Relaxed structures: P-421m BaS3(100) on R-3c Al2O3(0001)

2 cells of BaS3(100) on 3 of Al2O3(0001), with [011] along [10-10]; the film is strained by +3.7% and −1.2% in the plane and −1.6% along its normal. The learned potential PET-MAD placed the film on the substrate, for up to three pairs of terminations. DFT then relaxed up to 6 Å on each side of the interface, with the rest of the substrate held and the rest of the film rigid, and the same atoms of each slab alone.

The interface (48 Al, 12 Ba, 72 O and 36 S atoms), relaxed in r2SCAN+rVV10:
168
Lattice="0 8.2256 0 -7.1236 -4.1128 0 0 0 50.4" pbc="T T F"
Al -2.374 -1.37 6.827
Al -4.748 2.742 6.827
Al 0.001 2.742 6.827
O -6.32 -2.845 7.019
O -4.053 -1.332 7.019
O -6.249 0.062 7.019
O -1.5 0.062 7.019
O -3.945 1.268 7.019
O -6.427 2.781 7.019
O -1.678 2.781 7.019
O -3.874 4.175 7.019
O -1.571 5.381 7.019
Al -2.374 1.37 7.902
Al -4.749 5.483 7.902
Al 0 5.483 7.902
Al -4.749 0 8.165
Al 0 0 8.165
Al -2.374 4.112 8.165
O -5.489 -1.463 9.165
O -3.112 0.089 9.166
O -5.646 1.371 9.167
O -0.896 1.371 9.167
O -3.115 2.649 9.165
O -5.486 4.202 9.166
O -0.737 4.202 9.166
O -3.271 5.484 9.167
O -0.74 6.762 9.165
Al -4.749 2.741 10.041
Al 0 2.741 10.041
Al -2.374 6.854 10.041
Al -4.749 -2.742 10.498
Al -2.375 1.371 10.498
Al 0 5.484 10.498
O -6.396 -2.631 11.343
O -3.829 -1.371 11.343
O -6.396 -0.111 11.343
O -1.647 -0.111 11.343
O -4.022 1.482 11.343
O -6.203 2.742 11.343
O -1.454 2.742 11.343
O -4.022 4.001 11.343
O -1.647 5.595 11.343
Al -4.749 0 12.181
Al 0 0 12.181
Al -2.374 4.113 12.181
Al -2.374 -1.371 12.664
Al -4.749 2.742 12.664
Al 0 2.742 12.664
O -5.476 -1.259 13.502
O -3.295 0 13.502
O -5.476 1.26 13.502
O -0.727 1.259 13.502
O -3.102 2.853 13.502
O -5.669 4.113 13.502
O -0.92 4.113 13.502
O -3.102 5.372 13.502
O -0.727 6.966 13.502
Al -4.749 -2.742 14.34
Al -2.374 1.371 14.34
Al 0 5.484 14.34
Al -4.749 0 14.823
Al 0 0 14.823
Al -2.374 4.113 14.823
O -6.203 -2.742 15.661
O -4.022 -1.482 15.661
O -6.396 0.111 15.661
O -1.647 0.111 15.661
O -3.829 1.371 15.661
O -6.396 2.63 15.661
O -1.647 2.631 15.661
O -4.022 4.224 15.661
O -1.454 5.484 15.661
Al -2.374 -1.371 16.499
Al -4.749 2.742 16.499
Al 0 2.742 16.499
Al -4.749 -2.742 16.981
Al -2.374 1.371 16.981
Al 0 5.484 16.981
O -5.669 -1.371 17.819
O -3.102 -0.111 17.819
O -5.476 1.482 17.819
O -0.727 1.482 17.819
O -3.295 2.742 17.819
O -5.476 4.001 17.819
O -0.727 4.001 17.819
O -3.102 5.595 17.819
O -0.92 6.855 17.819
Al -4.765 -0.032 18.673
Al -0.012 0.029 18.692
Al -2.343 4.115 18.668
Al -4.757 2.729 19.009
Al -7.123 -1.361 19.17
Al -2.375 -1.367 19.163
O -6.402 -2.851 19.998
O -4.022 -1.243 19.964
O -6.208 0.031 19.967
O -1.449 0.016 20.029
O -1.658 2.829 19.987
O -1.647 5.368 19.966
O -4.023 1.368 20.077
O -6.311 2.809 20.073
O -3.949 4.015 20.07
Al -4.787 -2.715 21.03
Al -0.023 5.46 21.042
Al -2.322 1.381 21.067
Al -4.742 -0.011 21.284
Al -2.35 4.097 21.288
Al -0.041 0.057 21.351
Al -4.751 2.767 21.539
O -3.269 5.41 22.027
O -5.46 -1.411 22.077
O -5.589 1.355 22.147
O -0.798 4.199 22.103
O -3.141 0.062 22.164
O -3.108 2.686 22.155
O -5.573 4.172 22.171
O -0.753 6.835 22.19
O -0.831 1.4 22.302
Al -7.036 -1.25 22.747
Al -2.444 6.748 22.665
Ba -3.082 1.363 24.631
S -6.283 -0.273 24.674
Ba -6.587 3.001 24.732
S -2.528 6.506 24.916
S -4.362 5.574 25.54
S -0.824 3.302 25.767
S -0.564 1.365 26.444
S -4.01 3.762 26.416
S -4.683 0.581 27.506
S -0.946 6.651 27.606
S -3.133 1.031 28.819
Ba -4.109 5.822 28.849
S -6.561 3.038 28.936
Ba -0.563 3.678 28.927
S -6.961 -3.449 30.027
S -3.4 2.72 30.027
S -5.341 -0.284 31.011
S -1.779 5.886 31.011
S -6.948 -0.802 32.214
Ba -2.347 0.64 32.209
Ba -5.909 2.696 32.209
S -3.386 5.367 32.214
S -6.638 -2.472 33.408
S -3.076 3.697 33.408
S -4.695 0.53 34.39
S -1.134 6.699 34.39
S -3.088 1.051 35.593
S -6.65 3.107 35.593
Ba -0.564 3.724 35.59
Ba -4.126 5.78 35.59
S -6.961 -3.449 36.788
S -3.4 2.72 36.788
S -5.341 -0.284 37.773
S -1.779 5.886 37.773
S -6.97 -0.842 38.92
S -3.408 5.327 38.92
Ba -2.391 0.602 39.004
Ba -5.953 2.658 39.004
S -6.636 -2.519 40.109
S -3.075 3.65 40.109
S -4.662 0.614 41.32
S -1.101 6.783 41.32
Ba -0.613 3.65 42.145
Ba -4.175 5.707 42.145
S -3.02 1.241 42.517
S -6.582 3.298 42.517
S -6.877 -3.208 43.605
S -3.316 2.961 43.605

The strained slab of P-421m BaS3(100) alone (12 Ba and 36 S atoms), relaxed in r2SCAN+rVV10:
48
Lattice="0 8.2256 0 -7.1236 -4.1128 0 0 0 33.6" pbc="T T F"
S -5.195 -0.126 7.096
S -1.633 6.044 7.096
S -6.832 -0.699 8.21
S -3.27 5.469 8.21
Ba -2.378 0.518 8.534
Ba -5.94 2.574 8.534
S -6.546 -2.45 9.388
S -2.984 3.719 9.388
S -4.703 0.446 10.579
S -1.142 6.616 10.579
Ba -0.563 3.614 11.672
Ba -4.125 5.671 11.672
S -3.088 0.995 11.773
S -6.65 3.051 11.773
S -6.985 -3.49 12.928
S -3.423 2.68 12.928
S -5.364 -0.324 13.912
S -1.802 5.845 13.912
S -6.971 -0.843 15.115
Ba -2.371 0.599 15.109
Ba -5.933 2.656 15.109
S -3.409 5.326 15.115
S -6.661 -2.512 16.309
S -3.1 3.657 16.309
S -4.719 0.49 17.29
S -1.157 6.659 17.29
S -3.111 1.01 18.493
S -6.673 3.067 18.493
Ba -0.587 3.683 18.491
Ba -4.149 5.74 18.491
S -6.985 -3.49 19.689
S -3.423 2.68 19.689
S -5.364 -0.324 20.673
S -1.802 5.845 20.673
S -6.993 -0.883 21.821
S -3.431 5.287 21.821
Ba -2.415 0.561 21.904
Ba -5.977 2.618 21.904
S -6.66 -2.56 23.01
S -3.098 3.609 23.01
S -4.686 0.574 24.22
S -1.124 6.743 24.22
Ba -0.637 3.61 25.045
Ba -4.199 5.666 25.045
S -3.043 1.201 25.417
S -6.605 3.257 25.417
S -6.901 -3.249 26.506
S -3.339 2.92 26.506
